Relaxed surfaces of Li2Ge2O5 (Imm2)

Miller indices refer to the conventional cell with roughly a = 3.0 Å, b = 15.3 Å, c = 4.6 Å. A slab's termination, or an adsorbate's site, needn't be the most stable one. Unless it was free, the lattice is the bulk crystal's, which may come from another functional.

A (010) slab (4 Ge, 4 Li and 10 O atoms), relaxed in r2SCAN:
18
Lattice="2.99 0 0 0 4.6016 0 0 0 27.8675" pbc="T T F"
Li 1.495 2.402 7.164
O 0 3.358 7.311
O 1.495 0.932 8.351
Ge 0 4.544 8.52
O 0 3.906 10.153
Ge 0 0.154 11.687
O 1.495 1.16 11.74
O 0 3.701 13.035
Li 1.495 2.524 13.204
Li 0 0.223 14.663
O 1.495 1.4 14.832
O 0 3.461 16.127
Ge 1.495 2.454 16.18
O 1.495 1.605 17.714
Ge 1.495 2.243 19.348
O 0 3.233 19.517
O 1.495 1.057 20.556
Li 0 0.101 20.703
